Relaxed structures: Hg0.0625Mg0.9375Se0.375Te0.625/Hg0.125Mg0.875Te on Hg0.25Mg0.75Te(001)

Each layer is strained to the substrate's lattice, and an alloy is one quasirandom cell.

Bulk Hg0.0625Mg0.9375Se0.375Te0.625, strained in its (001) plane (1 Hg, 15 Mg, 6 Se and 10 Te atoms), relaxed in r2SCAN+rVV10:
32
Lattice="9.1542 0 0 0 9.1542 0 0 0 11.8648" pbc="T T T"
Mg 9.151 4.578 0.475
Mg 4.576 9.037 0.539
Mg 4.586 4.744 0.608
Hg 9.136 9.135 0.613
Te 2.25 4.622 2.146
Te 6.91 4.621 2.132
Te 2.317 9.096 2.192
Te 6.816 9.094 2.184
Mg 6.868 2.294 3.647
Mg 2.286 2.294 3.708
Mg 6.989 6.836 3.804
Mg 2.158 6.837 3.863
Te 4.613 2.292 5.274
Te 9.118 2.287 5.277
Te 4.611 6.864 5.272
Se 9.114 6.867 5.284
Mg 9.038 4.698 6.742
Mg 9.032 9.033 6.743
Mg 4.697 -0.001 6.864
Mg 4.739 4.58 6.869
Te 2.268 4.617 8.193
Te 2.248 9.118 8.209
Se 6.924 4.618 8.259
Se 6.905 9.12 8.253
Mg 6.982 2.288 9.521
Mg 6.87 6.87 9.633
Mg 2.162 2.291 9.697
Mg 2.277 6.865 9.809
Te 4.617 2.319 11.036
Se 9.104 2.328 11.011
Se 9.11 6.814 10.986
Se 4.614 6.872 10.994

A superlattice of the two layers (6 Hg, 42 Mg, 7 Se and 41 Te atoms), relaxed in r2SCAN:
96
Lattice="9.1542 0 0 0 9.1542 0 0 0 37.1839" pbc="T T T"
Hg 0.033 0 0.639
Mg 0.024 4.587 0.636
Mg 4.549 9.122 0.645
Mg 4.546 4.618 0.678
Te 6.882 4.603 2.189
Te 6.839 9.124 2.222
Te 2.264 4.605 2.288
Te 2.317 9.12 2.321
Mg 6.871 2.296 3.728
Mg 2.279 2.295 3.848
Mg 6.977 6.853 3.82
Mg 2.17 6.852 3.948
Te 4.628 6.859 5.327
Se 9.096 6.86 5.31
Te 4.627 2.288 5.36
Te 9.1 2.286 5.365
Mg 9.019 4.712 6.778
Mg 9.019 9.011 6.772
Mg 4.718 4.588 6.921
Mg 4.718 9.136 6.915
Te 2.248 4.616 8.233
Te 2.247 9.104 8.23
Se 6.915 4.617 8.287
Se 6.917 9.104 8.285
Mg 7.003 2.28 9.513
Mg 6.888 6.864 9.643
Mg 2.156 2.279 9.716
Mg 2.273 6.864 9.842
Te 4.637 2.289 11.021
Se 9.097 2.326 11.015
Se 9.103 6.817 10.997
Se 4.631 6.856 10.995
Mg 9.117 4.58 12.318
Mg 4.614 4.71 12.444
Mg 4.616 9.015 12.4
Hg 9.119 9.138 12.487
Te 2.251 4.626 13.922
Te 6.908 4.628 14.007
Te 2.332 9.098 14.005
Te 6.822 9.095 14.09
Mg 2.302 2.314 15.467
Mg 6.855 2.314 15.524
Mg 2.145 6.831 15.63
Mg 7.017 6.83 15.698
Te 0.019 2.341 17.055
Te 4.561 2.304 17.096
Se 0.025 6.819 17.106
Te 4.561 6.848 17.072
Mg 0.018 4.698 18.587
Hg 0.014 9.137 18.643
Mg 4.559 9.143 18.631
Mg 4.56 4.588 18.69
Te 2.258 4.594 20.243
Te 6.893 4.636 20.197
Te 6.834 9.094 20.232
Te 2.324 9.132 20.279
Mg 2.265 2.3 21.814
Hg 6.883 2.298 21.815
Mg 2.285 6.848 21.866
Mg 6.874 6.847 21.879
Te 4.535 2.292 23.436
Te 4.578 6.865 23.445
Te 0.037 2.288 23.471
Te 0.004 6.866 23.456
Mg 4.577 0.003 25.028
Mg 4.578 4.576 25.031
Mg 9.153 4.582 25.047
Mg 9.152 9.15 25.047
Te 2.293 0.002 26.627
Te 6.86 0.001 26.623
Te 2.293 4.576 26.625
Te 6.86 4.575 26.621
Mg 2.295 2.288 28.217
Mg 6.859 2.288 28.213
Mg 2.296 6.868 28.214
Mg 6.859 6.866 28.212
Te 4.579 2.295 29.807
Te 9.152 2.326 29.785
Te 0 6.82 29.785
Te 4.578 6.866 29.805
Mg 4.574 0.005 31.381
Mg 4.57 4.579 31.399
Mg 9.153 4.569 31.431
Hg 9.149 9.152 31.421
Te 2.338 0.001 33.031
Te 2.295 4.572 32.998
Te 6.85 4.621 32.988
Te 6.816 9.129 33.028
Mg 2.305 2.295 34.595
Mg 2.298 6.855 34.592
Mg 6.859 6.861 34.642
Hg 6.817 2.306 34.651
Te 0.04 2.324 36.202
Te 0.019 6.828 36.171
Te 4.56 6.861 36.211
Te 4.504 2.303 36.303
